Relaxed surfaces of CrAlB2O6 (R-3)

Miller indices refer to the conventional cell with roughly a = 4.5 Å, c = 14.0 Å. A slab's termination, or an adsorbate's site, needn't be the most stable one. Unless it was free, the lattice is the bulk crystal's, which may come from another functional.

A (10-14) slab (4 Al, 8 B, 4 Cr and 24 O atoms, net moment 12 μB), relaxed in r2SCAN:
40
Lattice="4.5225 0 0 0 7.009 0 0 0 23.7804" pbc="T T F"
O 0.859 2.598 7.235
O 3.837 6.073 7.189
B 4.515 0.01 7.861
O 1.393 0.069 7.855
O 3.218 3.434 7.87
B 0.094 3.451 7.927
Cr 2.346 5.265 8.03
Al 2.21 1.796 8.109
O 3.805 0.926 8.672
O 0.689 4.375 8.81
O 1.614 2.023 9.835
O 2.991 5.537 9.836
Cr 4.502 1.158 10.563
B 2.271 2.951 10.611
O 3.643 2.977 10.588
Al 0.026 4.666 10.551
O 0.885 6.38 10.561
B 2.256 6.411 10.618
O 2.91 0.291 11.43
O 1.554 3.838 11.369
O 0.708 1.426 12.412
O 3.873 4.973 12.351
Al 2.235 0.597 13.229
O 3.14 2.286 13.192
B 4.513 2.313 13.17
Cr 2.282 4.106 13.218
B 0.005 5.861 13.163
O 1.376 5.893 13.219
O 0.647 3.241 13.946
O 3.793 6.735 13.945
O 1.572 0.889 14.971
O 2.979 4.337 15.109
Al 0.051 3.468 15.671
Cr 4.438 7.008 15.75
B 2.167 1.813 15.854
O 3.566 1.83 15.91
O 0.868 5.194 15.925
B 2.269 5.254 15.919
O 1.402 2.666 16.546
O 2.947 6.2 16.591
